Relaxed point defects in Er2MnN3 (Immm)

Each is one defect in a periodic cell, named by the atoms that it adds and removes. Nearby atoms may have rearranged, and its site needn't be the most stable one. Unless it was free, the lattice is the bulk crystal's, which may come from another functional.

One N vacancy (Er28Mn14N41), relaxed in r2SCAN:
83
Lattice="9.7886 3.7121 0 -1.6312 -9.2807 -6.1415 1.6312 9.2807 -6.1415" pbc="T T T"
Er 1.631 -1.844 -10.43
Er 1.631 1.844 -10.43
Er 8.15 1.832 -10.432
Er 4.901 1.88 -10.432
Er 8.151 5.591 -10.43
N 3.278 0.003 -10.296
N 6.536 -0.009 -10.284
N 3.252 3.715 -10.281
N 6.516 3.721 -10.284
N 9.773 3.709 -10.296
N 4.9 -1.862 -8.147
N 8.176 -1.857 -8.149
N 1.63 -1.721 -8.092
Er 3.316 0.003 -8.074
N 1.633 1.721 -8.092
N 8.149 1.848 -8.148
N 4.902 1.864 -8.148
Er 9.736 3.709 -8.074
N 1.642 5.565 -8.143
N 4.876 5.569 -8.149
N 8.151 5.574 -8.147
Er -0.004 -3.716 -8.001
Er 3.27 -3.719 -7.993
Er 6.537 -0.001 -8.003
Er 3.267 3.716 -8.001
Er 6.515 3.713 -8.002
Er 6.532 7.402 -7.994
Er 9.782 7.431 -7.993
N 1.623 -7.418 -6.141
Mn 1.594 -5.562 -6.141
Mn 4.931 -5.564 -6.141
Mn 8.111 -5.571 -6.141
N 1.634 -3.694 -6.141
N 4.886 -3.705 -6.141
N 8.163 -3.715 -6.141
Mn 8.201 -1.858 -6.141
Mn 1.64 -1.829 -6.141
Mn 4.861 -1.847 -6.141
N 4.881 0.003 -6.141
N 8.175 0 -6.141
Mn 1.624 1.829 -6.141
Mn 4.878 1.852 -6.141
Mn 8.173 1.86 -6.141
N 1.629 3.695 -6.141
N 4.877 3.712 -6.141
N 8.17 3.709 -6.141
Mn 1.668 5.563 -6.141
Mn 4.851 5.57 -6.141
Mn 8.19 5.558 -6.141
N 1.64 7.418 -6.141
N 4.888 7.427 -6.141
N 8.165 7.417 -6.141
Mn 4.941 9.283 -6.141
Mn 8.12 9.276 -6.141
N 8.157 11.137 -6.141
Er -0.004 -3.716 -4.282
Er 3.27 -3.719 -4.289
Er 6.537 -0.001 -4.28
Er 3.267 3.716 -4.282
Er 6.515 3.713 -4.281
Er 6.532 7.402 -4.289
Er 9.782 7.431 -4.29
N 1.63 -1.721 -4.191
Er 3.316 0.003 -4.209
N 1.633 1.721 -4.191
Er 9.736 3.709 -4.209
N 4.9 -1.862 -4.136
N 8.176 -1.857 -4.134
N 8.149 1.848 -4.135
N 4.902 1.864 -4.135
N 1.642 5.565 -4.14
N 4.876 5.569 -4.134
N 8.151 5.574 -4.136
N 3.278 0.003 -1.987
N 6.536 -0.009 -1.999
N 3.252 3.715 -2.002
N 6.516 3.721 -1.999
N 9.773 3.709 -1.987
Er 1.631 -1.844 -1.853
Er 1.631 1.844 -1.853
Er 8.15 1.832 -1.851
Er 4.901 1.88 -1.851
Er 8.151 5.591 -1.853

One Mn vacancy (Er28Mn13N42, net moment 6.6 μB), relaxed in r2SCAN:
83
Lattice="9.7886 3.7121 0 -1.6312 -9.2807 -6.1415 1.6312 9.2807 -6.1415" pbc="T T T"
N 0.298 0.321 -11.776
N 9.755 3.655 -10.5
Er 1.715 -1.888 -10.372
Er 8.064 1.815 -10.368
Er 1.705 1.871 -10.398
Er 4.889 1.854 -10.413
Er 8.069 5.598 -10.373
N 3.26 0 -10.273
N 6.529 -0.015 -10.269
N 3.249 3.71 -10.271
N 6.527 3.712 -10.271
N 1.628 -1.851 -8.151
N 1.623 1.848 -8.151
N 8.163 1.866 -8.155
N 8.158 5.564 -8.153
N 8.167 -2.017 -8.088
N 4.91 -1.865 -8.15
N 4.893 1.855 -8.142
N 4.876 5.581 -8.15
N 1.623 5.74 -8.084
Er 0.004 -3.678 -7.981
Er 3.25 -3.715 -7.99
Er 3.272 0.003 -7.969
Er 6.5 0.011 -7.968
Er 3.285 3.692 -7.972
Er 6.519 3.71 -7.968
Er 6.542 7.427 -7.991
Er 9.787 7.387 -7.985
Er 0.011 0.011 -7.934
N 1.641 -7.415 -6.147
Mn 1.635 -5.564 -6.14
Mn 4.841 -5.576 -6.141
N 1.618 -3.712 -6.138
N 4.923 -3.724 -6.142
Mn 1.62 -1.857 -6.142
Mn 4.928 -1.868 -6.141
Mn 8.124 -1.837 -6.143
N 1.596 -0.005 -6.14
N 4.902 -0.009 -6.141
N 8.17 0.019 -6.142
Mn 1.627 1.848 -6.14
Mn 4.894 1.856 -6.142
Mn 8.161 1.864 -6.143
N 1.619 3.693 -6.142
N 4.886 3.721 -6.143
N 8.192 3.718 -6.143
Mn 1.664 5.549 -6.141
Mn 4.86 5.58 -6.142
Mn 8.169 5.57 -6.142
N 4.865 7.436 -6.141
N 8.17 7.424 -6.146
Mn 4.947 9.289 -6.143
Mn 8.153 9.277 -6.143
N 8.147 11.127 -6.137
Er 0.001 -3.675 -4.299
Er 3.246 -3.715 -4.292
Er 3.269 0.002 -4.316
Er 6.503 0.02 -4.312
Er 3.288 3.701 -4.316
Er 6.517 3.709 -4.315
Er 9.777 3.701 -4.349
Er 6.538 7.427 -4.293
Er 9.784 7.39 -4.302
N 8.165 -2.028 -4.2
N 1.621 5.729 -4.195
N 1.631 -1.852 -4.131
N 4.912 -1.869 -4.134
N 1.626 1.846 -4.128
N 4.895 1.857 -4.142
N 8.165 1.864 -4.132
N 4.878 5.577 -4.134
N 8.16 5.563 -4.132
N 3.261 0 -2.012
N 6.539 0.002 -2.013
N 3.259 3.727 -2.014
N 6.528 3.712 -2.011
Er 1.719 -1.886 -1.91
Er 8.083 1.841 -1.886
Er 1.724 1.897 -1.916
Er 4.899 1.858 -1.87
Er 8.073 5.6 -1.912
N 0.034 0.057 -1.784
N 9.49 3.391 -0.507
